Relaxed point defects in WCu2Se4 (I-42m)

Each is one defect in a periodic cell, named by the atoms that it adds and removes. Nearby atoms may have rearranged, and its site needn't be the most stable one. Unless it was free, the lattice is the bulk crystal's, which may come from another functional.

W in place of one Se atom (Cu16Se31W9, charge +3, atomic moments summing to 0.9 μB), loosely relaxed in r2SCAN+rVV10:
56
Lattice="-11.0337 0 0 0 -11.0337 0 -5.5169 -5.5169 10.7983" pbc="T T T"
W -5.447 -10.928 0.053
Cu -2.661 -10.914 0.087
Cu -5.401 -8.154 0.084
W -10.936 -5.464 0.058
Cu -8.153 -5.385 0.102
Cu -10.918 -2.679 0.095
W -10.939 -10.953 0.664
Cu -8.231 -10.609 0.897
Cu -10.619 -8.247 0.907
Se -3.995 -4.004 1.181
Se -1.441 -6.636 1.393
Se -6.613 -1.42 1.409
Se -4.124 -9.619 1.506
Se -6.645 -6.649 1.466
Se -9.642 -4.142 1.528
Se -1.481 -1.484 1.46
W -9.982 -9.982 3.014
Se -7.375 -9.869 3.345
Se -9.879 -7.353 3.349
Se -9.87 -12.46 3.808
Se -12.477 -9.862 3.807
Se -4.058 -6.979 3.793
Se -7.002 -4.073 3.792
Se -4.189 -12.587 3.949
Se -12.581 -4.195 3.971
W -8.392 -8.382 4.999
Cu -5.528 -8.323 5.076
Cu -8.381 -5.531 5.064
Cu -8.403 -11.065 5.197
Cu -11.071 -8.398 5.197
W -2.79 -8.392 5.195
W -8.39 -2.781 5.18
Cu -2.813 -11.164 5.301
Cu -11.164 -2.799 5.308
Cu -2.856 -5.633 5.384
Cu -5.627 -2.859 5.362
W -2.876 -2.876 5.403
Se -7.028 -6.996 6.304
Se -4.24 -9.694 6.541
Se -7.113 -12.485 6.641
Se -9.69 -4.21 6.553
Se -9.584 -9.586 6.655
Se -12.493 -7.125 6.662
Se -12.554 -12.543 6.794
Se -4.234 -4.227 6.799
Se -9.648 -12.333 9.295
Se -12.345 -9.629 9.308
Se -6.544 -9.609 9.271
Se -9.598 -6.553 9.283
Se -12.521 -15.068 9.74
Se -15.055 -12.527 9.771
Se -6.493 -14.96 10.03
Se -14.942 -6.523 10.049
Cu -8.156 -10.884 10.535
Cu -10.884 -8.152 10.556
W -10.916 -10.913 10.693

W in place of one Se atom (Cu16Se31W9, charge +1, atomic moments summing to 2.6 μB), loosely relaxed in r2SCAN+rVV10:
56
Lattice="-11.0337 0 0 0 -11.0337 0 -5.5169 -5.5169 10.7983" pbc="T T T"
W -5.451 -10.942 0.047
W -10.944 -5.459 0.048
Cu -2.664 -10.953 0.059
Cu -5.418 -8.173 0.056
Cu -8.169 -5.415 0.073
Cu -10.948 -2.672 0.059
W -10.941 -10.945 0.596
Cu -8.242 -10.664 0.791
Cu -10.665 -8.243 0.792
Se -4.027 -4.03 1.222
Se -1.396 -6.643 1.434
Se -6.635 -1.387 1.44
Se -4.109 -9.622 1.464
Se -6.68 -6.689 1.451
Se -9.63 -4.118 1.475
Se -1.465 -1.47 1.467
W -9.91 -9.905 2.83
Se -7.361 -9.803 3.437
Se -9.81 -7.341 3.444
Se -9.828 -12.458 3.793
Se -12.475 -9.818 3.794
Se -4.082 -6.998 3.81
Se -7.014 -4.072 3.8
Se -4.181 -12.566 3.954
Se -12.565 -4.176 3.972
W -8.374 -8.366 5.137
Cu -5.532 -8.356 5.122
Cu -8.373 -5.529 5.102
Cu -8.416 -11.052 5.221
Cu -11.056 -8.417 5.222
W -2.778 -8.391 5.211
W -8.393 -2.769 5.202
Cu -2.789 -11.151 5.304
Cu -5.62 -2.857 5.349
Cu -11.152 -2.768 5.316
Cu -2.856 -5.621 5.362
W -2.868 -2.863 5.402
Se -6.977 -6.959 6.388
Se -7.095 -12.474 6.645
Se -4.201 -9.695 6.586
Se -9.69 -4.19 6.586
Se -9.596 -9.601 6.733
Se -12.478 -7.1 6.656
Se -12.552 -12.538 6.804
Se -4.226 -4.221 6.791
Se -9.637 -12.337 9.316
Se -12.348 -9.639 9.319
Se -6.607 -9.623 9.285
Se -9.621 -6.618 9.299
Se -12.508 -15.095 9.692
Se -15.085 -12.516 9.716
Se -6.543 -14.992 9.932
Se -14.988 -6.549 9.935
Cu -8.17 -10.913 10.603
Cu -10.925 -8.174 10.611
W -10.931 -10.934 10.708

W in place of one Se atom (Cu16Se31W9, charge +5, atomic moments summing to 0.7 μB), relaxed in r2SCAN+rVV10:
56
Lattice="-11.0337 0 0 0 -11.0337 0 -5.5169 -5.5169 10.7983" pbc="T T T"
W -10.935 -5.461 0.037
W -5.46 -10.925 0.06
Cu -2.679 -10.919 0.102
Cu -5.417 -8.162 0.053
Cu -8.153 -5.411 0.086
Cu -10.936 -2.681 0.103
W -10.957 -10.955 0.729
Cu -8.258 -10.597 0.933
Cu -10.584 -8.248 0.93
Se -4.004 -4.021 1.192
Se -1.44 -6.646 1.365
Se -6.639 -1.42 1.404
Se -4.152 -9.618 1.518
Se -6.642 -6.65 1.461
Se -9.648 -4.158 1.519
Se -1.509 -1.502 1.47
W -9.994 -9.988 3.089
Se -7.379 -9.877 3.346
Se -9.894 -7.356 3.351
Se -9.862 -12.442 3.79
Se -12.457 -9.848 3.783
Se -4.038 -6.97 3.799
Se -6.987 -4.055 3.79
Se -4.191 -12.591 3.925
Se -12.563 -4.224 3.969
W -8.391 -8.379 4.999
Cu -5.533 -8.325 5.043
Cu -8.357 -5.533 5.033
Cu -8.395 -11.064 5.213
Cu -11.072 -8.389 5.218
W -2.789 -8.39 5.203
W -8.379 -2.779 5.181
Cu -2.815 -11.172 5.276
Cu -11.16 -2.81 5.296
Cu -2.836 -5.636 5.406
W -2.861 -2.873 5.372
Cu -5.619 -2.841 5.37
Se -7.017 -6.995 6.289
Se -4.251 -9.705 6.505
Se -9.677 -4.225 6.521
Se -12.512 -12.502 6.727
Se -7.115 -12.489 6.657
Se -9.57 -9.572 6.667
Se -12.501 -7.141 6.693
Se -4.206 -4.201 6.797
Se -9.659 -12.323 9.278
Se -12.34 -9.634 9.305
Se -6.542 -9.601 9.259
Se -9.604 -6.547 9.296
Se -12.535 -15.076 9.736
Se -15.068 -12.527 9.742
Se -6.487 -14.949 10.09
Se -14.96 -6.496 10.091
Cu -8.152 -10.893 10.531
Cu -10.895 -8.156 10.579
W -10.918 -10.916 10.69

W in place of one Se atom (Cu16Se31W9, charge -1, atomic moments summing to 0.9 μB), loosely relaxed in r2SCAN+rVV10:
56
Lattice="-11.0337 0 0 0 -11.0337 0 -5.5169 -5.5169 10.7983" pbc="T T T"
Cu -11.024 -2.67 0.044
W -5.474 -10.964 0.059
Cu -2.68 -11.021 0.074
Cu -5.432 -8.191 0.064
W -10.959 -5.466 0.052
Cu -8.185 -5.424 0.062
W -10.925 -10.917 0.606
Cu -8.268 -10.795 0.694
Cu -10.777 -8.255 0.709
Se -4.039 -4.05 1.246
Se -9.641 -4.095 1.442
Se -4.114 -9.648 1.461
Se -6.705 -6.705 1.45
Se -1.378 -6.637 1.484
Se -1.456 -1.467 1.531
Se -6.657 -1.39 1.475
W -9.826 -9.823 2.668
Se -7.346 -9.719 3.494
Se -9.722 -7.335 3.496
Se -9.784 -12.424 3.75
Se -12.425 -9.771 3.753
Se -4.087 -6.998 3.814
Se -7.013 -4.09 3.815
Se -4.17 -12.56 3.956
Se -12.566 -4.165 3.963
Cu -8.389 -11.032 5.213
Cu -11.031 -8.39 5.216
W -2.746 -8.383 5.197
Cu -5.528 -8.349 5.159
Cu -8.36 -5.526 5.165
W -8.392 -2.747 5.192
Cu -2.729 -11.129 5.251
W -8.337 -8.334 5.261
Cu -5.612 -2.863 5.347
Cu -11.135 -2.726 5.262
Cu -2.86 -5.611 5.356
W -2.856 -2.852 5.399
Se -6.931 -6.925 6.501
Se -7.08 -12.465 6.639
Se -4.151 -9.702 6.575
Se -12.459 -7.077 6.647
Se -9.704 -4.147 6.586
Se -12.529 -12.52 6.782
Se -9.619 -9.626 6.756
Se -4.208 -4.206 6.8
Se -9.636 -12.36 9.344
Se -6.648 -9.657 9.285
Se -12.348 -9.646 9.332
Se -9.656 -6.653 9.309
Se -12.518 -15.112 9.697
Se -15.105 -12.527 9.72
Se -15.077 -6.601 9.831
Se -6.636 -15.044 9.868
Cu -8.175 -10.944 10.639
W -10.94 -10.949 10.723
Cu -10.947 -8.184 10.651

W in place of one Se atom (Cu16Se31W9, charge -3, atomic moments summing to 0.8 μB), loosely relaxed in r2SCAN+rVV10:
56
Lattice="-11.0337 0 0 0 -11.0337 0 -5.5169 -5.5169 10.7983" pbc="T T T"
Cu -2.678 -11.022 0.039
Cu -11.029 -2.685 0.047
W -5.472 -10.962 0.055
Cu -5.427 -8.187 0.052
W -10.968 -5.482 0.062
Cu -8.188 -5.423 0.065
W -10.925 -10.926 0.628
Cu -8.265 -10.799 0.734
Cu -10.791 -8.264 0.751
Se -4.046 -4.051 1.232
Se -4.1 -9.643 1.444
Se -6.697 -6.703 1.446
Se -1.394 -6.64 1.499
Se -9.654 -4.107 1.454
Se -1.49 -1.487 1.507
Se -6.635 -1.391 1.484
W -9.913 -9.921 2.72
Se -7.386 -9.696 3.39
Se -9.705 -7.389 3.395
Se -9.81 -12.396 3.741
Se -12.387 -9.806 3.756
Se -4.105 -7.037 3.821
Se -7.05 -4.106 3.819
Se -12.579 -4.155 3.948
Se -4.172 -12.551 3.956
Cu -8.364 -10.999 5.163
Cu -10.995 -8.373 5.176
W -2.713 -8.405 5.197
W -8.273 -8.27 5.196
W -8.415 -2.718 5.189
Cu -2.723 -11.135 5.27
Cu -5.49 -8.289 5.302
Cu -2.871 -5.62 5.328
Cu -8.333 -5.505 5.272
Cu -5.63 -2.87 5.324
Cu -11.15 -2.717 5.263
W -2.872 -2.858 5.395
Se -7.069 -12.424 6.598
Se -4.116 -9.706 6.625
Se -12.415 -7.055 6.6
Se -6.93 -6.909 6.642
Se -9.725 -4.121 6.61
Se -9.561 -9.575 6.725
Se -12.546 -12.541 6.791
Se -4.232 -4.226 6.773
Se -9.647 -12.353 9.321
Se -6.647 -9.678 9.287
Se -12.363 -9.639 9.325
Se -9.67 -6.649 9.283
Se -12.528 -15.11 9.71
Se -15.103 -12.544 9.747
Se -6.624 -15.034 9.867
Se -15.052 -6.632 9.86
Cu -8.179 -10.961 10.638
Cu -10.95 -8.177 10.634
W -10.949 -10.944 10.708

One interstitial Cu atom (Cu33Se64W16, charge +1), relaxed in r2SCAN+rVV10:
113
Lattice="0 -11.0337 -10.7983 -11.0337 0 -10.7983 11.0337 0 -10.7983" pbc="T T T"
Se -1.421 -9.614 -28.404
Cu -0.001 -8.275 -26.994
W 2.758 -8.275 -26.994
Se -4.102 -9.616 -25.583
Se 1.416 -9.617 -25.584
Se -1.419 -6.934 -25.585
Se -1.34 -4.177 -23.07
Se -6.859 -9.693 -22.998
Se -1.339 -9.699 -23.009
Se 4.185 -9.702 -23.003
Se -4.176 -6.85 -23.005
Se 1.334 -6.85 -23.005
Cu -5.509 -8.277 -21.592
Cu -0.004 -8.278 -21.598
Cu 5.522 -8.274 -21.598
W -5.516 -5.519 -21.594
Cu -2.756 -5.513 -21.593
W 0.003 -5.521 -21.594
Cu 2.761 -5.512 -21.598
Cu -0.01 -2.762 -21.593
Se -9.698 -9.7 -20.189
Se -4.172 -9.696 -20.179
Se 1.344 -9.693 -20.186
Se 6.857 -9.699 -20.187
Se -6.851 -6.852 -20.189
Se -1.337 -6.855 -20.186
Se 4.175 -6.86 -20.186
Se 1.336 -4.18 -20.185
Se -4.172 -4.175 -20.116
Se -1.343 -1.344 -20.116
Se -6.935 -9.616 -17.607
Se -1.417 -9.615 -17.608
Se 4.098 -9.615 -17.606
Se -9.615 -6.936 -17.606
Se -4.096 -6.937 -17.605
Se 1.419 -6.937 -17.605
Se 6.935 -6.936 -17.607
Se -6.937 -4.097 -17.606
Se -1.416 -4.101 -17.6
Se 4.098 -4.1 -17.608
Se -4.102 -1.416 -17.599
Se 1.42 -1.421 -17.605
Cu -5.517 -8.274 -16.196
W -2.754 -8.275 -16.195
Cu 0.001 -8.276 -16.196
W 2.759 -8.276 -16.195
Cu 5.516 -8.274 -16.196
W 8.271 -8.275 -16.195
Cu -8.277 -5.516 -16.196
Cu -2.762 -5.517 -16.192
Cu 2.757 -5.518 -16.196
Cu 8.276 -5.517 -16.199
Cu -5.518 -2.76 -16.193
W -2.759 -2.758 -16.191
Cu 0 -2.756 -16.193
W 2.758 -2.762 -16.195
Cu 5.516 -2.757 -16.199
Cu -2.758 0.001 -16.193
Cu 2.757 0 -16.196
Se -4.099 -9.615 -14.787
Se 1.418 -9.616 -14.784
Se -6.934 -6.932 -14.786
Se -1.416 -6.933 -14.785
Se 4.099 -6.934 -14.785
Se -9.617 -4.099 -14.787
Se -4.099 -4.098 -14.782
Se 1.417 -4.101 -14.785
Se 6.93 -4.103 -14.791
Se -6.935 -1.415 -14.785
Se -1.419 -1.417 -14.783
Se 4.098 -1.417 -14.788
Se 6.858 -1.341 -12.278
Se -1.337 -9.704 -12.206
Se -4.175 -6.854 -12.212
Se 1.345 -6.861 -12.201
Se -6.851 -4.177 -12.211
Se -1.334 -4.182 -12.207
Se 4.188 -4.179 -12.206
Se -9.702 -1.342 -12.206
Se -4.18 -1.337 -12.208
Se 1.337 -1.343 -12.213
Cu -0.007 -8.276 -10.794
W -5.514 -5.516 -10.797
Cu -2.757 -5.517 -10.797
W 0.001 -5.518 -10.791
Cu 2.76 -5.508 -10.793
Cu -5.515 -2.759 -10.797
Cu -0.001 -2.76 -10.797
Cu 5.529 -2.759 -10.797
Cu 8.269 -2.755 -10.797
W -11.031 -0.001 -10.796
Cu -8.274 -0.01 -10.793
W -5.515 -0.001 -10.791
Cu -2.758 -0.001 -10.797
W 0 -0.003 -10.797
Cu 2.758 -0.008 -10.8
W 5.516 0.001 -10.797
Cu 8.276 -0.009 -10.797
Se -1.343 -6.856 -9.38
Se -4.175 -4.177 -9.387
Se 1.339 -4.173 -9.38
Se -6.854 -1.345 -9.38
Se -1.34 -1.342 -9.387
Se 4.183 -1.34 -9.388
Se -1.421 -4.096 -6.811
Se -4.096 -1.421 -6.81
Se 1.42 -1.418 -6.809
W -2.758 -2.758 -5.399
Cu 0 -2.759 -5.401
W 2.758 -2.755 -5.397
Cu -2.761 0.001 -5.401
Cu 2.757 0.001 -5.397
Se -1.414 -1.413 -3.993

One Cu vacancy (Cu31Se64W16, charge -1), relaxed in r2SCAN+rVV10:
111
Lattice="0 -11.0337 -10.7983 -11.0337 0 -10.7983 11.0337 0 -10.7983" pbc="T T T"
Se -1.42 -9.612 -28.412
Cu -2.757 -11.032 -26.998
Cu 2.757 -11.033 -26.998
Cu 0 -8.274 -26.999
Se -4.101 -9.616 -25.586
Se 1.417 -9.616 -25.586
Se -1.417 -6.933 -25.587
Se -6.865 -9.695 -22.998
Se -1.339 -9.689 -23.008
Se 4.182 -9.687 -23.008
Se -4.18 -6.853 -23.01
Se 1.341 -6.851 -23.007
Se -1.338 -4.172 -23.005
W -5.523 -11.031 -21.593
Cu -2.761 -11.026 -21.596
W 0 -11.03 -21.596
Cu 2.759 -11.026 -21.598
W 5.521 -11.032 -21.599
Cu -5.525 -8.27 -21.598
Cu -0.001 -8.27 -21.597
Cu 5.523 -8.271 -21.595
Cu -2.76 -5.512 -21.598
W 0.001 -5.51 -21.596
Cu 2.762 -5.512 -21.595
Cu -0.002 -2.746 -21.597
Se -9.714 -9.664 -20.254
Se -4.18 -9.685 -20.185
Se 1.341 -9.687 -20.186
Se 6.866 -9.695 -20.194
Se -1.342 -6.853 -20.186
Se 4.18 -6.855 -20.183
Se -6.866 -6.847 -20.196
Se -4.176 -4.168 -20.189
Se 1.341 -4.167 -20.191
Se -1.34 -1.339 -20.172
Se -6.941 -9.611 -17.614
Se -1.419 -9.614 -17.608
Se 4.098 -9.614 -17.608
Se -9.613 -6.938 -17.613
Se -4.098 -6.935 -17.608
Se 1.42 -6.936 -17.607
Se 6.941 -6.938 -17.614
Se -6.937 -4.096 -17.61
Se -1.42 -4.096 -17.608
Se 4.096 -4.097 -17.609
Se -4.097 -1.42 -17.609
Se 1.42 -1.418 -17.612
Cu -2.76 -11.032 -16.195
Cu 2.755 -11.032 -16.196
W -8.276 -8.273 -16.198
Cu -5.517 -8.279 -16.198
W -2.757 -8.273 -16.195
Cu 0 -8.275 -16.195
W 2.758 -8.276 -16.194
Cu 5.517 -8.269 -16.198
W 8.277 -8.276 -16.199
Cu -8.278 -5.517 -16.199
Cu -2.757 -5.517 -16.196
Cu 2.757 -5.516 -16.195
Cu 8.274 -5.516 -16.2
Cu -5.517 -2.758 -16.197
W -2.759 -2.758 -16.196
Cu 0.001 -2.757 -16.197
W 2.756 -2.757 -16.197
Cu 5.517 -2.758 -16.197
Se -4.096 -9.613 -14.782
Se 1.417 -9.614 -14.782
Se -6.932 -6.932 -14.788
Se -1.417 -6.935 -14.783
Se 4.096 -6.935 -14.782
Se -9.617 -4.098 -14.788
Se -4.099 -4.099 -14.785
Se 1.418 -4.099 -14.783
Se 6.935 -4.099 -14.786
Se -6.935 -1.416 -14.786
Se -1.417 -1.416 -14.788
Se 4.099 -1.415 -14.787
Se -4.165 -6.847 -12.195
Se -6.851 -4.174 -12.207
Se -1.335 -4.173 -12.222
Se 4.181 -4.17 -12.215
Se -9.698 -1.336 -12.225
Se -4.179 -1.334 -12.208
Se 1.339 -1.335 -12.207
Se 6.852 -1.339 -12.216
Se -1.325 -9.666 -12.142
Se 1.322 -6.876 -12.143
W -0.002 -11.01 -10.799
W -5.509 -5.511 -10.793
Cu -2.744 -5.497 -10.783
W 0.003 -5.53 -10.798
Cu 2.75 -5.499 -10.809
W 5.513 -5.51 -10.801
Cu -5.516 -2.754 -10.794
Cu 0 -2.76 -10.798
Cu 5.514 -2.753 -10.803
Cu -8.286 -0.01 -10.79
Cu 8.283 -0.012 -10.807
Se -1.315 -6.875 -9.45
Se -4.178 -4.166 -9.38
Se 1.342 -4.169 -9.375
Se -6.856 -1.342 -9.383
Se -1.342 -1.338 -9.392
Se 4.175 -1.337 -9.39
Se -1.42 -4.097 -6.813
Se -4.096 -1.419 -6.81
Se 1.42 -1.419 -6.81
W -2.755 -2.758 -5.398
Cu -0.001 -2.757 -5.399
W 2.76 -2.758 -5.398
Se -1.418 -1.415 -3.985
